Relaxed structures from a DFT study of CH2C(CH)N adsorbed on Ni/Si-terminated NiSi(010) (axes b < a < c)

They can include metastable forms and reference structures, such as a clean host or a free molecule. Learned potentials proposed many of the starting structures, and made any amorphous part.

A slab (C3H3NNi40Si40), relaxed in rev-vdW-DF2 with the first 32 atoms held:
87
Lattice="11.2008 0 0 -5.6004 10.3126 0 0 0 22.5" pbc="T T F"
Ni 1.742 0.04 6
Ni 7.342 0.04 6
Si -0.473 0.931 6
Si 5.128 0.931 6
Ni 1.058 2.618 6
Ni 6.659 2.618 6
Si 3.273 3.509 6
Si 8.873 3.509 6
Ni 1.742 5.196 6
Ni 7.343 5.196 6
Si -0.473 6.087 6
Si 5.128 6.087 6
Ni 1.058 7.774 6
Ni 6.659 7.774 6
Si -2.328 8.666 6
Si 3.273 8.666 6
Si 2.328 1.647 7.682
Si 7.928 1.647 7.682
Ni -1.058 2.538 7.682
Ni 4.542 2.538 7.682
Si 0.473 4.225 7.682
Si 6.073 4.225 7.682
Ni -1.742 5.117 7.682
Ni 3.858 5.117 7.682
Si -3.273 6.803 7.682
Si 2.328 6.803 7.682
Ni -1.058 7.695 7.682
Ni 4.542 7.695 7.682
Si 0.473 9.382 7.682
Si 6.073 9.382 7.682
Ni -1.742 10.273 7.682
Ni 3.858 10.273 7.682
Ni 1.756 0.038 9.323
Si -0.406 0.919 9.289
Si 5.162 0.932 9.307
Ni 6.637 2.64 9.322
Si 8.816 3.553 9.285
Ni 7.335 0.033 9.358
Ni 1.083 2.638 9.357
Si 3.28 3.522 9.358
Ni 1.773 5.207 9.363
Ni 7.318 5.226 9.377
Si -0.467 6.146 9.356
Si 5.105 6.075 9.41
Ni 1.08 7.784 9.4
Ni 6.658 7.789 9.409
Si 3.266 8.623 9.352
Si -2.329 8.652 9.367
Ni -1.083 2.551 10.828
Ni -1.714 10.297 10.94
Ni 3.842 10.28 10.863
Si 7.968 1.695 10.951
Ni 4.513 2.485 10.969
Si 0.427 4.255 10.966
Ni -1.722 5.144 10.975
Si 2.274 1.552 11.066
Si 6.087 4.137 11.069
Si 2.398 6.73 11.077
Si -3.24 6.824 11.061
Ni 4.571 7.695 11.082
Ni -1.109 7.76 11.135
Si 0.452 9.419 11.063
Si 6.048 9.464 11.067
Ni 3.93 5.029 11.208
Ni 7.412 0.159 12.514
Ni 0.882 2.658 12.465
Ni 7.457 5.163 12.53
Ni 1.082 7.792 12.504
Si 10.485 0.99 12.642
Ni 6.822 2.633 12.597
Ni 1.723 5.129 12.571
Si -0.372 6.05 12.633
Si 5.395 6.108 12.632
Ni 6.763 7.91 12.576
Si 3.178 8.693 12.605
Si 3.11 3.286 12.739
Si 9.003 3.434 12.685
Ni 1.451 0.196 12.797
Si -2.353 8.971 12.787
Si 5.189 0.961 12.853
N 3.945 2.054 13.796
C -1.397 10.057 14.042
C 3.299 0.943 14.307
C 1.984 0.864 14.763
H -0.867 9.641 14.911
H 1.459 1.783 15.035
H -3.912 10.279 15.314

A slab (C3H3NNi40Si40), relaxed in rev-vdW-DF2 with the first 32 atoms held:
87
Lattice="11.2008 0 0 -5.6004 10.3126 0 0 0 22.5" pbc="T T F"
Ni 1.742 0.04 6
Ni 7.342 0.04 6
Si -0.473 0.931 6
Si 5.128 0.931 6
Ni 1.058 2.618 6
Ni 6.659 2.618 6
Si 3.273 3.509 6
Si 8.873 3.509 6
Ni 1.742 5.196 6
Ni 7.343 5.196 6
Si -0.473 6.087 6
Si 5.128 6.087 6
Ni 1.058 7.774 6
Ni 6.659 7.774 6
Si -2.328 8.666 6
Si 3.273 8.666 6
Si 2.328 1.647 7.682
Si 7.928 1.647 7.682
Ni -1.058 2.538 7.682
Ni 4.542 2.538 7.682
Si 0.473 4.225 7.682
Si 6.073 4.225 7.682
Ni -1.742 5.117 7.682
Ni 3.858 5.117 7.682
Si -3.273 6.803 7.682
Si 2.328 6.803 7.682
Ni -1.058 7.695 7.682
Ni 4.542 7.695 7.682
Si 0.473 9.382 7.682
Si 6.073 9.382 7.682
Ni -1.742 10.273 7.682
Ni 3.858 10.273 7.682
Si -0.463 0.908 9.349
Si 5.158 0.878 9.336
Ni 6.664 2.61 9.32
Si 8.839 3.512 9.316
Si 3.203 3.556 9.274
Si -0.471 6.127 9.333
Ni 1.745 0.046 9.368
Ni 7.35 0.048 9.411
Ni 1.055 2.628 9.36
Ni 1.742 5.239 9.364
Ni 7.336 5.214 9.365
Si 5.121 6.104 9.369
Ni 1.064 7.792 9.356
Ni 6.648 7.789 9.38
Si -2.319 8.692 9.376
Si 3.283 8.663 9.38
Ni 4.507 2.537 10.774
Ni -1.041 2.542 10.912
Si 2.347 1.651 11.045
Si 6.124 4.12 11.004
Si 0.423 4.27 10.991
Ni -1.758 5.132 10.955
Ni -1.093 7.7 11.05
Si 6.025 9.375 11.033
Ni 3.927 0.017 11.135
Si 7.967 1.753 11.087
Ni 3.921 5.087 11.076
Si -3.276 6.794 11.054
Si 2.322 6.779 11.062
Ni 4.477 7.683 11.125
Si 0.469 9.345 11.059
Ni 3.841 10.289 11.076
Ni 1.718 0.072 12.542
Ni 1.012 2.684 12.511
Ni 6.633 7.789 12.543
Ni 7.24 0.179 12.577
Si 3.189 3.479 12.617
Ni 7.368 5.127 12.58
Ni 1.713 5.203 12.557
Ni 0.994 7.755 12.593
Si -0.394 0.932 12.661
Si 5.171 1.237 12.663
Si 9.203 3.612 12.743
Si -0.444 5.96 12.738
Si 5.19 6.018 12.723
Si -2.45 8.649 12.66
Si 3.047 8.71 12.673
Ni 7.072 2.684 12.952
N 4.478 2.698 13.596
C 5.832 4.84 14.011
C 5.553 3.4 14.211
H 6.336 5.287 14.88
C 6.439 2.629 14.99
H 6.127 1.648 15.351
H 7.236 3.125 15.544

A slab (C3H3NNi40Si40), relaxed in rev-vdW-DF2 with the first 32 atoms held:
87
Lattice="11.2008 0 0 -5.6004 10.3126 0 0 0 22.5" pbc="T T F"
Ni 1.742 0.04 6
Ni 7.342 0.04 6
Si -0.473 0.931 6
Si 5.128 0.931 6
Ni 1.058 2.618 6
Ni 6.659 2.618 6
Si 3.273 3.509 6
Si 8.873 3.509 6
Ni 1.742 5.196 6
Ni 7.343 5.196 6
Si -0.473 6.087 6
Si 5.128 6.087 6
Ni 1.058 7.774 6
Ni 6.659 7.774 6
Si -2.328 8.666 6
Si 3.273 8.666 6
Si 2.328 1.647 7.682
Si 7.928 1.647 7.682
Ni -1.058 2.538 7.682
Ni 4.542 2.538 7.682
Si 0.473 4.225 7.682
Si 6.073 4.225 7.682
Ni -1.742 5.117 7.682
Ni 3.858 5.117 7.682
Si -3.273 6.803 7.682
Si 2.328 6.803 7.682
Ni -1.058 7.695 7.682
Ni 4.542 7.695 7.682
Si 0.473 9.382 7.682
Si 6.073 9.382 7.682
Ni -1.742 10.273 7.682
Ni 3.858 10.273 7.682
Si 5.136 0.868 9.348
Ni 6.639 2.608 9.3
Si 3.216 3.546 9.291
Si 8.866 3.501 9.342
Si -0.472 6.139 9.347
Ni 7.351 0.023 9.357
Ni 1.735 0.064 9.358
Si -0.491 0.965 9.361
Ni 1.043 2.629 9.385
Ni 1.737 5.227 9.376
Ni 7.347 5.208 9.386
Si 5.139 6.101 9.37
Ni 1.077 7.792 9.394
Ni 6.673 7.795 9.387
Si 3.293 8.646 9.371
Si -2.289 8.729 9.405
Ni 4.506 2.525 10.821
Si 7.937 1.649 10.925
Ni -1.747 5.115 10.938
Si 6.087 4.131 11.001
Si 0.396 4.228 10.985
Si 6.043 9.394 11.013
Ni 3.861 10.263 11.008
Si 2.356 1.645 11.068
Ni -1.168 2.509 11.115
Ni 3.939 5.088 11.083
Si -3.233 6.814 11.055
Si 2.385 6.789 11.066
Ni -1.052 7.745 11.093
Ni 4.532 7.686 11.112
Si 0.528 9.416 11.104
Ni 3.996 0.03 11.186
Ni 7.39 5.08 12.515
Ni 1.736 5.184 12.492
Ni 6.67 7.825 12.547
Ni 1.712 0.08 12.553
Ni 7.389 0.22 12.611
Ni 0.95 2.679 12.575
Si 3.187 3.443 12.611
Ni 1.087 7.797 12.581
Si -0.42 0.828 12.72
Si 5.63 1.732 12.666
Si -0.393 6.058 12.708
Si 5.241 6.077 12.737
Si -2.432 8.7 12.66
Si 3.178 8.701 12.714
Ni 7.789 2.716 12.945
Si -1.379 3.871 13.03
N 4.649 2.966 13.659
C 6.841 3.929 14.084
C 5.399 3.962 14.186
C 4.785 5.288 14.482
H 3.714 5.273 14.725
H 7.352 4.481 14.892
H 5.361 5.836 15.243

A slab (C3H3NNi40Si40), relaxed in rev-vdW-DF2 with the first 32 atoms held:
87
Lattice="11.2008 0 0 -5.6004 10.3126 0 0 0 22.5" pbc="T T F"
Ni 1.742 0.04 6
Ni 7.342 0.04 6
Si -0.473 0.931 6
Si 5.128 0.931 6
Ni 1.058 2.618 6
Ni 6.659 2.618 6
Si 3.273 3.509 6
Si 8.873 3.509 6
Ni 1.742 5.196 6
Ni 7.343 5.196 6
Si -0.473 6.087 6
Si 5.128 6.087 6
Ni 1.058 7.774 6
Ni 6.659 7.774 6
Si -2.328 8.666 6
Si 3.273 8.666 6
Si 2.328 1.647 7.682
Si 7.928 1.647 7.682
Ni -1.058 2.538 7.682
Ni 4.542 2.538 7.682
Si 0.473 4.225 7.682
Si 6.073 4.225 7.682
Ni -1.742 5.117 7.682
Ni 3.858 5.117 7.682
Si -3.273 6.803 7.682
Si 2.328 6.803 7.682
Ni -1.058 7.695 7.682
Ni 4.542 7.695 7.682
Si 0.473 9.382 7.682
Si 6.073 9.382 7.682
Ni -1.742 10.273 7.682
Ni 3.858 10.273 7.682
Si -0.431 0.886 9.335
Ni 6.65 2.618 9.325
Si 3.247 3.502 9.326
Si 8.832 3.525 9.295
Ni 1.733 5.218 9.327
Ni 7.346 5.221 9.346
Si -0.483 6.118 9.344
Si 5.161 6.121 9.32
Ni 1.748 0.039 9.389
Ni 7.334 0.04 9.397
Si 5.107 0.92 9.382
Ni 1.084 2.62 9.377
Ni 1.052 7.795 9.355
Ni 6.661 7.794 9.392
Si -2.324 8.697 9.369
Si 3.284 8.662 9.381
Ni -1.012 2.538 10.852
Ni 3.869 5.135 10.894
Si 7.989 1.694 10.996
Ni 4.532 2.56 11
Si 6.148 4.186 11.034
Si 0.419 4.278 10.977
Ni -1.769 5.116 10.984
Si 2.318 6.784 11.031
Ni -1.123 7.708 11.037
Si 0.417 9.374 11.04
Si 2.364 1.653 11.077
Si -3.301 6.752 11.087
Ni 4.488 7.658 11.124
Si 6.049 9.338 11.094
Ni 3.887 10.278 11.054
Ni -1.716 10.3 11.178
Ni 7.293 0.125 12.488
Ni 1.09 2.747 12.534
Ni 1.613 5.273 12.54
Ni 0.997 7.787 12.546
Ni 1.697 0.093 12.592
Si -0.402 1.027 12.647
Si 9.054 3.427 12.637
Si 3.264 3.715 12.648
Ni 6.586 7.682 12.615
Si 3.088 8.681 12.648
Ni 6.872 2.675 12.661
Si 5.184 5.85 12.672
Si -0.534 6.072 12.714
Si -2.519 8.603 12.676
Si 5.168 1.157 12.783
Ni 7.45 5.128 12.789
N 4.503 4.458 13.737
C 5.569 2.268 14.253
C 5.537 3.712 14.265
C 6.699 4.487 14.684
H 6.174 1.814 15.047
H 7.484 3.922 15.195
H 6.479 5.447 15.17

A slab (C3H3NNi40Si40), relaxed in rev-vdW-DF2 with the first 32 atoms held:
87
Lattice="11.2008 0 0 -5.6004 10.3126 0 0 0 22.5" pbc="T T F"
Ni 1.742 0.04 6
Ni 7.342 0.04 6
Si -0.473 0.931 6
Si 5.128 0.931 6
Ni 1.058 2.618 6
Ni 6.659 2.618 6
Si 3.273 3.509 6
Si 8.873 3.509 6
Ni 1.742 5.196 6
Ni 7.343 5.196 6
Si -0.473 6.087 6
Si 5.128 6.087 6
Ni 1.058 7.774 6
Ni 6.659 7.774 6
Si -2.328 8.666 6
Si 3.273 8.666 6
Si 2.328 1.647 7.682
Si 7.928 1.647 7.682
Ni -1.058 2.538 7.682
Ni 4.542 2.538 7.682
Si 0.473 4.225 7.682
Si 6.073 4.225 7.682
Ni -1.742 5.117 7.682
Ni 3.858 5.117 7.682
Si -3.273 6.803 7.682
Si 2.328 6.803 7.682
Ni -1.058 7.695 7.682
Ni 4.542 7.695 7.682
Si 0.473 9.382 7.682
Si 6.073 9.382 7.682
Ni -1.742 10.273 7.682
Ni 3.858 10.273 7.682
Ni 7.363 0.059 9.333
Si 5.186 0.971 9.284
Ni 6.653 7.779 9.331
Si -2.378 8.649 9.309
Si 3.229 8.666 9.298
Ni 1.722 0.053 9.365
Si -0.471 0.951 9.352
Ni 1.032 2.637 9.357
Ni 6.687 2.645 9.362
Si 8.899 3.496 9.409
Si 3.269 3.561 9.35
Ni 1.723 5.201 9.392
Ni 7.348 5.211 9.408
Si -0.475 6.054 9.361
Si 5.14 6.077 9.359
Ni 1.058 7.773 9.368
Ni -1.713 10.296 10.84
Ni -1.052 7.694 10.918
Ni 4.504 7.722 10.917
Si 2.374 1.687 10.966
Ni 4.53 2.56 10.968
Si 6.064 4.214 11.045
Si 0.424 9.429 10.963
Ni 3.892 10.214 10.968
Si 7.91 1.574 11.075
Si 0.408 4.15 11.07
Ni -1.773 5.117 11.085
Ni 3.916 5.177 11.122
Si 2.34 6.819 11.053
Si -3.254 6.891 11.094
Si 6.126 9.302 11.062
Ni -1.126 2.445 11.196
Ni 1.914 0.088 12.461
Ni 1.735 5.196 12.511
Ni 0.99 7.872 12.506
Ni 7.167 0.062 12.611
Ni 1.088 2.569 12.573
Ni 6.555 2.595 12.563
Ni 7.241 5.307 12.586
Si -0.364 6.077 12.612
Si -0.295 0.722 12.728
Si 4.994 0.876 12.697
Si 3.2 3.458 12.654
Si 8.639 3.515 12.669
Si 5.165 6.297 12.711
Si -2.102 8.758 12.677
Ni -4.284 7.938 12.825
Si 3.136 8.653 12.826
N 4.265 7.509 13.729
C 4.369 9.837 13.932
C 5.072 8.54 14.251
H 9.538 0.029 14.811
C 6.299 8.339 14.865
H 6.536 7.365 15.3
H -4.379 9.202 15.277
